Relaxed structures: P21212 Pd7Se4(100) on Fm-3m Au(100)

2 cells of Pd7Se4(100) on 13 of Au(100), with [001] along [015]; the film is strained by +1.8% and −1.4% in the plane and +0.2% along its normal. The learned potential PET-MAD placed the film on the substrate, for up to three pairs of terminations. DFT then relaxed up to 6 Å on each side of the interface, with the rest of the substrate held and the rest of the film rigid, and the same atoms of each slab alone.

The interface (78 Au, 56 Pd and 32 Se atoms), relaxed in r2SCAN+rVV10:
166
Lattice="-8.722 -5.8147 0 5.8147 -8.722 0 0 0 38.4" pbc="T T F"
Au -1.451 -13.089 6.76
Au -4.358 -10.182 6.76
Au -1.451 -10.182 6.76
Au 1.456 -10.182 6.76
Au -7.266 -7.274 6.76
Au -4.358 -7.274 6.76
Au -1.451 -7.274 6.76
Au 1.456 -7.274 6.76
Au 4.364 -7.274 6.76
Au -4.358 -4.367 6.76
Au -1.451 -4.367 6.76
Au 1.456 -4.367 6.76
Au -1.451 -1.46 6.76
Au -2.906 -11.637 8.797
Au 0.001 -11.637 8.797
Au -5.814 -8.729 8.797
Au -2.906 -8.729 8.797
Au 0.001 -8.729 8.797
Au 2.908 -8.729 8.797
Au -5.814 -5.822 8.797
Au -2.906 -5.822 8.797
Au 0.001 -5.822 8.797
Au 2.908 -5.822 8.797
Au -2.906 -2.915 8.797
Au 0.001 -2.915 8.797
Au 0.001 -0.007 8.797
Au -1.447 -13.08 10.865
Au -4.354 -10.173 10.865
Au -1.447 -10.173 10.865
Au 1.46 -10.173 10.865
Au -7.262 -7.265 10.865
Au -4.354 -7.265 10.865
Au -1.447 -7.265 10.865
Au 1.46 -7.265 10.865
Au 4.368 -7.265 10.865
Au -4.354 -4.358 10.865
Au -1.447 -4.358 10.865
Au 1.46 -4.358 10.865
Au -1.447 -1.451 10.865
Au -2.853 -11.621 12.899
Au 0.057 -11.616 12.934
Au 2.894 -8.766 12.927
Au -5.846 -8.684 12.888
Au -2.885 -8.678 12.909
Au 0.014 -8.717 12.911
Au -8.692 -5.847 12.879
Au -5.783 -5.786 12.905
Au -0.02 -5.803 12.914
Au 2.893 -5.849 12.885
Au -0.037 -2.907 12.932
Au -2.893 -5.777 12.96
Au -2.906 -2.923 12.966
Au -4.384 -10.157 14.78
Au 4.415 -7.348 14.832
Au -1.372 -13.105 14.92
Au -4.413 -7.191 14.942
Au 1.39 -4.359 14.892
Au -1.365 -10.158 14.955
Au 1.411 -7.316 14.976
Au -7.308 -7.249 14.988
Au -1.415 -7.22 14.973
Au -1.439 -1.488 15.007
Au 1.474 -10.168 15.071
Au -4.31 -4.323 15.085
Au -1.451 -4.317 15.115
Au -2.925 -11.73 16.76
Au -3.024 -8.776 16.772
Au 3.005 -5.827 16.76
Au -5.939 -8.831 16.896
Au 3.098 -8.671 16.972
Au -2.829 -5.909 17.031
Au 0.036 -11.61 17.121
Au -0.158 -8.706 17.12
Au -8.676 -5.796 17.136
Au -5.901 -5.78 17.059
Au 0.125 -5.698 17.097
Au 0.004 -2.794 17.222
Au -2.877 -2.734 17.229
Pd -4.475 -7.457 18.692
Pd -4.287 -4.506 18.875
Pd -1.447 -4.366 18.928
Se 1.585 -8.151 18.967
Se -2.559 -11.097 19.111
Pd -7.323 -7.13 19.195
Pd 2.062 -5.776 19.225
Pd -1.982 -8.764 19.265
Se -5.863 -9.323 19.736
Se 5.139 -8.592 19.842
Pd 2.943 -10.149 19.882
Pd -1.308 -13.018 19.98
Se -1.548 -6.517 20.033
Se 0.72 -11.368 20.172
Pd -4.265 -11.839 20.599
Pd 0.173 -8.944 20.787
Pd 0.647 -3.496 20.759
Pd -3.728 -6.326 20.963
Pd -3.886 -9.145 21.205
Se -6.088 -6.174 21.248
Se -1.702 -3.243 21.174
Pd 0.471 -6.263 21.333
Pd -1.031 -1.079 22.079
Pd -5.393 -3.979 22.224
Se -1.68 -9.425 22.305
Se 2.744 -6.506 22.253
Pd -2.269 -11.752 22.567
Pd 2.175 -8.821 22.606
Pd -7.205 -7.598 22.866
Pd -2.806 -4.636 22.893
Se -5.112 -9.01 23.437
Se -2.958 -13.873 23.452
Se 1.426 -10.918 23.515
Pd -2.929 -7.54 23.479
Se -0.764 -6.092 23.497
Pd 1.451 -4.619 23.46
Pd -4.574 -11.473 24.075
Pd -0.213 -8.566 24.075
Pd -6.519 -5.301 24.341
Pd -2.159 -2.394 24.341
Se -4.163 -5.587 24.691
Se 0.198 -2.68 24.691
Pd -0.607 -11.241 24.781
Pd 3.754 -8.334 24.781
Pd -4.821 -7.747 25.643
Pd -0.46 -4.84 25.643
Se -2.851 -11.013 25.744
Se 1.51 -8.106 25.744
Pd -2.204 -8.713 26.077
Pd 2.157 -5.805 26.077
Pd -7.436 -7.061 26.354
Pd -3.075 -4.154 26.354
Pd -1.502 -12.929 26.94
Pd 2.859 -10.022 26.94
Se -5.998 -9.448 26.902
Se -1.637 -6.54 26.902
Se 0.694 -11.478 26.962
Se 5.055 -8.571 26.962
Pd -4.248 -11.952 27.51
Pd 0.113 -9.045 27.51
Pd -3.839 -6.41 27.85
Pd 0.523 -3.503 27.85
Pd -3.995 -9.262 28.204
Pd 0.366 -6.354 28.204
Se -6.172 -6.071 28.272
Se -1.811 -3.163 28.272
Se -1.7 -9.49 29.073
Se 2.661 -6.583 29.073
Pd -5.339 -3.873 29.18
Pd -0.978 -0.966 29.18
Pd -2.259 -11.781 29.397
Pd 2.102 -8.874 29.397
Pd -7.2 -7.673 29.895
Pd -2.839 -4.766 29.895
Pd -3.026 -7.663 30.326
Pd 1.335 -4.756 30.326
Se -5.103 -9.139 30.432
Se -0.741 -6.232 30.432
Se -2.993 -13.692 30.719
Se 1.369 -10.785 30.719
Pd -4.58 -11.542 30.785
Pd -0.219 -8.635 30.785
Pd -6.418 -5.416 31.142
Pd -2.057 -2.509 31.142
Pd -0.776 -11.44 31.546
Pd 3.585 -8.533 31.546
Se -4.112 -5.867 31.616
Se 0.249 -2.96 31.616

The strained slab of P21212 Pd7Se4(100) alone (56 Pd and 32 Se atoms), relaxed in r2SCAN+rVV10:
88
Lattice="-8.722 -5.8147 0 5.8147 -8.722 0 0 0 25.92" pbc="T T F"
Pd -4.692 -7.768 6.536
Se -2.753 -10.896 6.559
Se 1.778 -8.295 6.555
Pd -5.329 -5.21 6.868
Pd 2.221 -5.979 6.96
Pd -2.161 -8.622 7.079
Se -1.431 -6.258 7.389
Pd -7.324 -7.018 7.476
Pd -2.928 -4.143 7.458
Se -5.876 -9.515 7.599
Se 0.811 -11.528 7.693
Se 5.177 -8.524 7.802
Pd -1.581 -12.56 7.868
Pd 3.04 -9.894 7.899
Pd -4.207 -11.82 8.291
Pd 0.228 -8.931 8.275
Pd -3.514 -6.507 8.686
Pd 0.745 -3.559 8.697
Pd 0.491 -6.287 8.947
Pd -3.871 -9.224 9.063
Se -1.555 -3.137 9.133
Se -5.829 -6.148 9.161
Se -1.54 -9.33 9.963
Se 2.764 -6.491 9.983
Pd -5.413 -3.894 9.953
Pd -0.938 -0.929 10.008
Pd -2.221 -11.599 10.373
Pd 2.133 -8.779 10.352
Pd -7.102 -7.595 10.658
Pd -2.79 -4.617 10.652
Pd -2.857 -7.539 11.245
Se -0.719 -6.079 11.183
Pd 1.485 -4.668 11.235
Se -2.899 -13.702 11.311
Se 1.445 -10.884 11.262
Se -5.06 -9.031 11.251
Pd -4.544 -11.453 11.848
Pd -0.183 -8.546 11.848
Pd -6.489 -5.282 12.115
Pd -2.128 -2.374 12.115
Se -4.132 -5.568 12.464
Se 0.229 -2.66 12.464
Pd -0.576 -11.222 12.554
Pd 3.785 -8.314 12.554
Pd -4.79 -7.728 13.416
Pd -0.429 -4.82 13.416
Se -2.82 -10.994 13.518
Se 1.541 -8.086 13.518
Pd -2.174 -8.693 13.85
Pd 2.187 -5.786 13.85
Pd -7.405 -7.042 14.127
Pd -3.044 -4.135 14.127
Pd -1.471 -12.91 14.713
Se 0.725 -11.459 14.736
Pd 2.89 -10.002 14.713
Se -5.968 -9.428 14.676
Se 5.086 -8.551 14.736
Se -1.607 -6.521 14.676
Pd -4.217 -11.932 15.283
Pd 0.144 -9.025 15.283
Pd -3.808 -6.391 15.623
Pd 0.553 -3.483 15.623
Pd -3.964 -9.242 15.977
Pd 0.397 -6.335 15.977
Se -6.141 -6.051 16.046
Se -1.78 -3.144 16.046
Se -1.669 -9.471 16.846
Se 2.692 -6.564 16.846
Pd -5.309 -3.854 16.954
Pd -0.948 -0.947 16.954
Pd -2.229 -11.761 17.171
Pd 2.132 -8.854 17.171
Pd -7.169 -7.654 17.668
Pd -2.808 -4.747 17.668
Pd -2.996 -7.644 18.1
Pd 1.365 -4.736 18.1
Se -5.072 -9.12 18.206
Se -0.711 -6.212 18.206
Se -2.962 -13.673 18.493
Se 1.399 -10.765 18.493
Pd -4.549 -11.523 18.558
Pd -0.188 -8.615 18.558
Pd -6.388 -5.397 18.916
Pd -2.027 -2.489 18.916
Pd -0.745 -11.42 19.32
Pd 3.616 -8.513 19.32
Se -4.082 -5.847 19.389
Se 0.279 -2.94 19.389

The interface (78 Au, 56 Pd and 32 Se atoms), relaxed in r2SCAN+rVV10:
166
Lattice="-8.722 -5.8147 0 5.8147 -8.722 0 0 0 38.4" pbc="T T F"
Au -1.451 -13.089 6.699
Au -4.358 -10.182 6.699
Au -1.451 -10.182 6.699
Au 1.456 -10.182 6.699
Au -7.266 -7.274 6.699
Au -4.358 -7.274 6.699
Au -1.451 -7.274 6.699
Au 1.456 -7.274 6.699
Au 4.364 -7.274 6.699
Au -4.358 -4.367 6.699
Au -1.451 -4.367 6.699
Au 1.456 -4.367 6.699
Au -1.451 -1.46 6.699
Au -2.906 -11.637 8.736
Au 0.001 -11.637 8.736
Au -5.814 -8.729 8.736
Au -2.906 -8.729 8.736
Au 0.001 -8.729 8.736
Au 2.908 -8.729 8.736
Au -5.814 -5.822 8.736
Au -2.906 -5.822 8.736
Au 0.001 -5.822 8.736
Au 2.908 -5.822 8.736
Au -2.906 -2.915 8.736
Au 0.001 -2.915 8.736
Au 0.001 -0.007 8.736
Au -1.447 -13.08 10.804
Au -4.354 -10.173 10.804
Au -1.447 -10.173 10.804
Au 1.46 -10.173 10.804
Au -7.262 -7.265 10.804
Au -4.354 -7.265 10.804
Au -1.447 -7.265 10.804
Au 1.46 -7.265 10.804
Au 4.368 -7.265 10.804
Au -4.354 -4.358 10.804
Au -1.447 -4.358 10.804
Au 1.46 -4.358 10.804
Au -1.447 -1.451 10.804
Au -2.893 -14.524 12.829
Au -5.797 -8.727 12.849
Au 2.903 -8.703 12.844
Au 0.007 -2.92 12.835
Au -2.912 -11.615 12.864
Au 0.001 -11.625 12.87
Au -2.911 -8.724 12.854
Au -0.011 -8.735 12.863
Au -5.788 -5.8 12.854
Au -2.916 -5.806 12.856
Au 0.01 -5.829 12.852
Au 2.924 -5.802 12.863
Au -2.915 -2.903 12.867
Au -1.417 -1.405 14.818
Au -1.473 -13.094 14.861
Au -1.534 -10.164 14.926
Au 1.447 -10.186 14.914
Au -7.223 -7.286 14.851
Au -4.35 -7.273 14.902
Au -1.502 -7.286 14.895
Au 1.466 -7.278 14.88
Au 4.369 -7.221 14.929
Au -1.455 -4.396 14.86
Au 1.48 -4.357 14.881
Au -4.35 -10.143 14.967
Au -4.361 -4.356 14.973
Au -0.022 -8.717 16.841
Au -8.611 -5.892 16.804
Au -2.721 -2.852 16.789
Au -0.225 -11.68 16.881
Au 2.894 -8.629 16.945
Au 0.04 -5.811 16.858
Au 0.092 -2.957 16.948
Au -5.861 -8.639 16.966
Au -2.951 -5.964 16.996
Au -5.822 -5.831 17.032
Au 2.835 -5.759 16.973
Au -3.018 -11.522 17.117
Au -2.952 -8.733 17.228
Pd -4.23 -4.097 18.633
Pd -1.153 -7.268 18.837
Pd -1.494 -4.522 18.782
Pd -1.347 -1.212 18.833
Pd -4.768 -10.078 18.946
Se 1.765 -10.404 19.035
Se -2.985 -13.39 19.096
Pd -0.678 -10.134 19.139
Pd -4.51 -7.121 19.142
Pd 3.327 -7.186 19.31
Se 0.187 -3.002 19.776
Se 1.021 -6.857 19.953
Pd -7.312 -6.575 20.046
Se -2.804 -10.014 20.285
Se -5.382 -5.095 20.423
Pd -1.547 -12.261 20.806
Pd 2.706 -9.289 20.935
Pd 1.906 -4.774 20.853
Pd -1.96 -3.025 21.042
Pd -2.503 -7.79 21.113
Se -5.802 -8.384 21.168
Pd 0.123 -8.682 21.341
Se -1.719 -5.505 21.273
Pd -4.257 -11.629 21.422
Pd 0.622 -2.409 22.268
Pd -3.905 -5.291 22.375
Se -0.392 -10.833 22.465
Se 3.95 -7.946 22.489
Pd -2.393 -14.103 22.754
Pd 1.945 -11.163 22.881
Pd 0.016 -5.049 23.004
Pd -4.362 -7.961 23.087
Se -3.836 -10.42 23.642
Se 0.52 -7.481 23.6
Se -1.529 -2.658 23.58
Pd -1.646 -8.958 23.659
Pd 2.698 -6.047 23.662
Se -5.976 -5.547 23.675
Pd -1.738 -11.843 24.256
Pd 2.623 -8.935 24.256
Pd -6.69 -7.67 24.522
Pd -2.329 -4.762 24.522
Se -2.973 -7.048 24.87
Se 1.388 -4.14 24.87
Pd -4.935 -3.786 24.964
Pd -0.574 -0.879 24.964
Pd -5.087 -10.174 25.817
Pd -0.726 -7.266 25.817
Se -2.831 -13.251 25.925
Se 1.53 -10.344 25.925
Pd -0.844 -10.057 26.26
Pd 3.517 -7.15 26.26
Pd -4.715 -7.5 26.534
Pd -0.354 -4.592 26.534
Se -3.069 -9.751 27.074
Se 1.292 -6.843 27.074
Pd -7.406 -6.519 27.137
Se -5.258 -5.071 27.125
Pd -3.045 -3.612 27.137
Se -0.897 -2.163 27.125
Pd -1.452 -12.339 27.728
Pd 2.909 -9.432 27.728
Pd -2.333 -7.667 28.003
Pd 2.029 -4.76 28.003
Pd -4.016 -11.518 28.381
Pd 0.345 -8.61 28.381
Se -6.127 -8.289 28.452
Se -1.766 -5.381 28.452
Se -0.259 -10.829 29.25
Se 4.102 -7.921 29.25
Pd -4.153 -5.29 29.336
Pd 0.208 -2.383 29.336
Pd -8.153 -5.519 29.713
Pd -3.792 -2.612 29.713
Pd -4.203 -7.92 30.017
Pd 0.158 -5.012 30.017
Pd -1.485 -8.883 30.487
Pd 2.876 -5.976 30.487
Se -3.703 -10.419 30.603
Se 0.658 -7.511 30.603
Pd -1.756 -11.893 30.809
Pd 2.605 -8.985 30.809
Se -6.056 -5.26 30.918
Se -1.695 -2.353 30.918
Pd -6.625 -7.665 31.141
Pd -2.264 -4.758 31.141
Se -2.679 -7.073 31.671
Se 1.682 -4.166 31.671

The strained slab of P21212 Pd7Se4(100) alone (56 Pd and 32 Se atoms), relaxed in r2SCAN+rVV10:
88
Lattice="-8.722 -5.8147 0 5.8147 -8.722 0 0 0 26.88" pbc="T T F"
Se 2.627 -10.401 6.982
Se -3.054 -13.852 7.344
Se -2.279 -10.33 7.318
Pd -0.48 -8.748 7.275
Pd -3.155 -4.137 7.33
Se -0.109 -3.937 7.589
Pd 3.54 -6.968 7.753
Pd -1.309 -6.143 7.766
Pd -4.512 -9.72 7.968
Pd -0.776 -1.617 8.033
Pd 0.668 -11.045 8.243
Se 1.105 -7.056 8.167
Pd -4.126 -6.872 8.265
Se -5.253 -4.767 8.345
Pd -7.078 -6.365 8.549
Pd -1.872 -12.259 8.938
Pd 2.924 -9.2 9.1
Pd 1.722 -4.849 9.078
Pd -2.361 -8.636 9.289
Se -6 -8.405 9.456
Pd -1.696 -3.77 9.509
Pd -4.358 -11.497 9.859
Pd 0.352 -8.725 9.859
Se -1.935 -6.324 10.055
Pd -3.984 -5.12 10.554
Pd 0.468 -2.354 10.561
Se -0.546 -10.878 10.662
Se 3.939 -7.869 10.84
Pd -2.41 -14.071 11.034
Pd 1.903 -11.11 10.96
Pd -4.412 -7.891 11.274
Pd -0.043 -5.197 11.332
Se -1.644 -2.634 11.837
Se -3.861 -10.317 11.94
Se -6.001 -5.553 11.907
Pd -1.68 -8.987 12.004
Se 0.555 -7.526 12.01
Pd 2.63 -6.037 12.017
Pd -1.795 -11.836 12.54
Pd 2.566 -8.929 12.54
Pd -6.748 -7.663 12.806
Pd -2.387 -4.756 12.806
Se -3.03 -7.041 13.154
Se 1.331 -4.134 13.154
Pd -4.992 -3.78 13.248
Pd -0.631 -0.872 13.248
Pd -5.144 -10.167 14.101
Pd -0.783 -7.26 14.101
Se -2.889 -13.245 14.209
Se 1.472 -10.338 14.209
Pd -0.901 -10.051 14.544
Pd 3.46 -7.143 14.544
Pd -4.772 -7.493 14.819
Pd -0.411 -4.586 14.819
Se -3.126 -9.745 15.358
Se 1.235 -6.837 15.358
Pd -7.464 -6.513 15.421
Se -5.315 -5.064 15.409
Pd -3.102 -3.606 15.421
Se -0.954 -2.157 15.409
Pd -1.509 -12.333 16.012
Pd 2.852 -9.425 16.012
Pd -2.39 -7.661 16.287
Pd 1.971 -4.753 16.287
Pd -4.073 -11.511 16.665
Pd 0.288 -8.604 16.665
Se -6.184 -8.282 16.736
Se -1.823 -5.375 16.736
Se -0.316 -10.822 17.534
Se 4.045 -7.915 17.534
Pd -4.21 -5.284 17.62
Pd 0.151 -2.376 17.62
Pd -8.21 -5.513 17.997
Pd -3.849 -2.606 17.997
Pd -4.261 -7.913 18.301
Pd 0.1 -5.006 18.301
Pd -1.542 -8.877 18.771
Pd 2.819 -5.969 18.771
Se -3.761 -10.412 18.887
Se 0.6 -7.505 18.887
Pd -1.813 -11.886 19.093
Pd 2.548 -8.979 19.093
Se -6.113 -5.253 19.202
Se -1.752 -2.346 19.202
Pd -6.682 -7.659 19.425
Pd -2.321 -4.752 19.425
Se -2.736 -7.067 19.954
Se 1.625 -4.16 19.954

The interface (78 Au, 56 Pd and 32 Se atoms), relaxed in r2SCAN+rVV10:
166
Lattice="-8.722 -5.8147 0 5.8147 -8.722 0 0 0 38.4" pbc="T T F"
Au -1.451 -13.089 6.577
Au -4.358 -10.182 6.577
Au -1.451 -10.182 6.577
Au 1.456 -10.182 6.577
Au -7.266 -7.274 6.577
Au -4.358 -7.274 6.577
Au -1.451 -7.274 6.577
Au 1.456 -7.274 6.577
Au 4.364 -7.274 6.577
Au -4.358 -4.367 6.577
Au -1.451 -4.367 6.577
Au 1.456 -4.367 6.577
Au -1.451 -1.46 6.577
Au -2.906 -11.637 8.614
Au 0.001 -11.637 8.614
Au -5.814 -8.729 8.614
Au -2.906 -8.729 8.614
Au 0.001 -8.729 8.614
Au 2.908 -8.729 8.614
Au -5.814 -5.822 8.614
Au -2.906 -5.822 8.614
Au 0.001 -5.822 8.614
Au 2.908 -5.822 8.614
Au -2.906 -2.915 8.614
Au 0.001 -2.915 8.614
Au 0.001 -0.007 8.614
Au -1.447 -13.08 10.681
Au -4.354 -10.173 10.681
Au -1.447 -10.173 10.681
Au 1.46 -10.173 10.681
Au -7.262 -7.265 10.681
Au -4.354 -7.265 10.681
Au -1.447 -7.265 10.681
Au 1.46 -7.265 10.681
Au 4.368 -7.265 10.681
Au -4.354 -4.358 10.681
Au -1.447 -4.358 10.681
Au 1.46 -4.358 10.681
Au -1.447 -1.451 10.681
Au -2.907 -14.507 12.735
Au -2.893 -11.624 12.737
Au -0.008 -11.611 12.734
Au -5.802 -8.706 12.731
Au -2.891 -8.732 12.72
Au 0.001 -8.718 12.72
Au 2.92 -8.703 12.715
Au -5.796 -5.795 12.735
Au -2.891 -5.787 12.745
Au -0.001 -5.808 12.742
Au 2.924 -5.798 12.734
Au -2.896 -2.888 12.738
Au -0.004 -2.9 12.728
Au -4.327 -7.282 14.744
Au -7.276 -7.212 14.742
Au 1.444 -4.346 14.737
Au -1.476 -13.019 14.805
Au -4.278 -10.197 14.793
Au -1.459 -10.195 14.842
Au 1.44 -10.125 14.753
Au -1.462 -7.319 14.76
Au 1.475 -7.279 14.752
Au 4.362 -7.205 14.815
Au -4.334 -4.294 14.766
Au -1.465 -4.334 14.827
Au -1.439 -1.377 14.766
Au -5.766 -8.786 16.683
Au -0.003 -5.943 16.736
Au -5.734 -5.669 16.688
Au -3.019 -14.346 16.82
Au -2.909 -5.973 16.804
Au 2.898 -5.757 16.785
Au 0.01 -2.85 16.773
Au -2.946 -2.66 16.752
Au -0.02 -11.571 16.881
Au -2.869 -8.854 16.919
Au 0.056 -8.712 16.872
Au 2.83 -8.616 16.944
Au -2.96 -11.604 17.363
Se -7.22 -7.034 18.521
Pd -4.716 -7.311 18.735
Se -2.595 -4.231 18.701
Pd -0.2 -4.506 18.944
Pd -1.111 -10.107 18.966
Pd 3.54 -7.092 19.087
Se 2.171 -4.883 19.297
Se -2.398 -7.836 19.385
Se -0.346 -12.501 19.507
Pd 1.755 -10.965 19.512
Pd -2.568 -13.829 19.603
Se 3.921 -9.526 19.553
Pd 1.095 -6.83 20.296
Pd -4.124 -5.215 20.292
Pd 0.231 -2.259 20.295
Pd -3.322 -9.757 20.452
Se 0.408 -9.101 20.716
Pd -5.857 -8.823 20.738
Pd -1.506 -5.999 20.818
Se -3.884 -12.001 20.958
Pd -1.593 -12.257 21.722
Pd 2.649 -9.342 21.689
Se -5.288 -6.699 21.822
Se -0.869 -3.806 21.83
Pd -7.633 -6.327 22.183
Pd -3.224 -3.43 22.153
Pd -1.303 -9.606 22.41
Pd 3.01 -6.692 22.44
Se 4.661 -9.082 23.036
Pd -4.026 -8.566 23.023
Se -1.847 -7.144 23.02
Pd 0.345 -5.663 23.015
Se 2.518 -4.205 22.994
Se 0.379 -11.998 23.062
Pd -3.931 -5.699 23.62
Pd 0.426 -2.792 23.638
Pd -3.345 -12.752 23.896
Pd 1.016 -9.845 23.896
Se -2.703 -10.467 24.245
Se 1.658 -7.559 24.245
Pd -6.554 -5.009 24.335
Pd -2.193 -2.102 24.335
Pd -4.95 -10.243 25.197
Pd -0.589 -7.335 25.197
Se -7.207 -7.168 25.299
Se -2.846 -4.261 25.299
Pd -4.835 -7.457 25.631
Pd -0.473 -4.549 25.631
Pd -0.961 -10.013 25.908
Pd 3.4 -7.106 25.908
Pd -2.635 -13.958 26.519
Se -0.426 -12.491 26.518
Pd 1.727 -11.05 26.519
Se 3.935 -9.583 26.518
Se -2.601 -7.636 26.518
Se 1.76 -4.729 26.518
Pd -4.237 -5.234 27.126
Pd 0.124 -2.327 27.126
Pd -3.286 -9.771 27.419
Pd 1.075 -6.864 27.419
Se -3.902 -12.075 27.725
Se 0.459 -9.168 27.725
Pd -5.918 -8.76 27.809
Pd -1.557 -5.853 27.809
Pd -1.614 -12.204 28.649
Pd 2.747 -9.296 28.649
Se -5.349 -6.6 28.857
Se -0.988 -3.693 28.857
Pd -7.771 -6.312 29.026
Pd -3.41 -3.405 29.026
Pd -1.205 -9.62 29.501
Pd 3.156 -6.712 29.501
Se -1.753 -7.148 29.91
Se 2.608 -4.241 29.91
Pd -4.026 -8.628 30.025
Pd 0.335 -5.721 30.025
Se 0.372 -11.625 30.191
Se 4.733 -8.718 30.191
Pd -3.657 -5.745 30.355
Pd 0.704 -2.838 30.355
Pd -6.26 -5.037 30.816
Pd -1.899 -2.129 30.816
Pd -2.908 -12.478 30.956
Pd 1.453 -9.57 30.956
Se -2.621 -10.088 31.55
Se 1.74 -7.181 31.55
Pd -4.993 -11.025 31.798
Pd -0.632 -8.117 31.798

The strained slab of P21212 Pd7Se4(100) alone (56 Pd and 32 Se atoms), relaxed in r2SCAN+rVV10:
88
Lattice="-8.722 -5.8147 0 5.8147 -8.722 0 0 0 26.88" pbc="T T F"
Se -7.105 -6.911 6.78
Se -2.744 -4.003 6.78
Pd -4.771 -7.378 7.219
Pd -0.41 -4.47 7.218
Se -2.33 -7.742 7.543
Se 2.031 -4.835 7.543
Pd -0.977 -10.002 7.583
Pd 3.384 -7.094 7.583
Se -0.36 -12.372 7.891
Se 4.001 -9.464 7.891
Pd -2.463 -13.829 7.99
Pd 1.898 -10.921 7.99
Pd -4.087 -5.126 8.438
Pd 0.274 -2.219 8.438
Pd -3.349 -9.61 8.717
Pd 1.012 -6.703 8.717
Pd -5.937 -8.85 9.082
Pd -1.576 -5.942 9.082
Se -3.842 -11.901 9.174
Se 0.519 -8.994 9.174
Pd -1.572 -12.224 10.078
Pd 2.789 -9.316 10.078
Se -5.215 -6.645 10.061
Se -0.854 -3.738 10.061
Pd -7.567 -6.339 10.462
Pd -3.206 -3.432 10.462
Pd -1.297 -9.549 10.722
Pd 3.064 -6.641 10.722
Pd -4.031 -8.524 11.306
Se -1.857 -7.098 11.293
Pd 0.33 -5.616 11.306
Se 2.504 -4.19 11.293
Se 0.412 -11.963 11.391
Se 4.773 -9.056 11.391
Pd -3.926 -5.675 11.931
Pd 0.435 -2.768 11.931
Pd -3.325 -12.711 12.198
Pd 1.036 -9.804 12.198
Se -2.683 -10.426 12.548
Se 1.678 -7.519 12.548
Pd -6.534 -4.969 12.638
Pd -2.173 -2.061 12.638
Pd -4.93 -10.202 13.5
Pd -0.569 -7.295 13.5
Se -7.187 -7.128 13.601
Se -2.826 -4.22 13.601
Pd -4.815 -7.416 13.934
Pd -0.454 -4.509 13.934
Pd -0.942 -9.973 14.211
Pd 3.419 -7.065 14.211
Pd -2.615 -13.917 14.822
Se -0.407 -12.45 14.821
Pd 1.746 -11.01 14.822
Se 3.954 -9.543 14.821
Se -2.582 -7.596 14.821
Se 1.779 -4.689 14.821
Pd -4.217 -5.194 15.428
Pd 0.144 -2.286 15.428
Pd -3.267 -9.731 15.722
Pd 1.094 -6.823 15.722
Se -3.883 -12.035 16.028
Se 0.478 -9.127 16.028
Pd -5.898 -8.719 16.112
Pd -1.537 -5.812 16.112
Pd -1.595 -12.163 16.952
Pd 2.766 -9.256 16.952
Se -5.33 -6.56 17.16
Se -0.969 -3.653 17.16
Pd -7.752 -6.272 17.328
Pd -3.39 -3.364 17.328
Pd -1.185 -9.579 17.804
Pd 3.176 -6.672 17.804
Se -1.734 -7.108 18.213
Se 2.627 -4.2 18.213
Pd -4.006 -8.588 18.328
Pd 0.355 -5.681 18.328
Se 0.392 -11.585 18.494
Se 4.753 -8.677 18.494
Pd -3.638 -5.705 18.657
Pd 0.723 -2.797 18.657
Pd -6.24 -4.996 19.119
Pd -1.879 -2.089 19.119
Pd -2.888 -12.437 19.259
Pd 1.473 -9.53 19.259
Se -2.601 -10.048 19.852
Se 1.76 -7.14 19.852
Pd -4.973 -10.984 20.101
Pd -0.612 -8.077 20.101
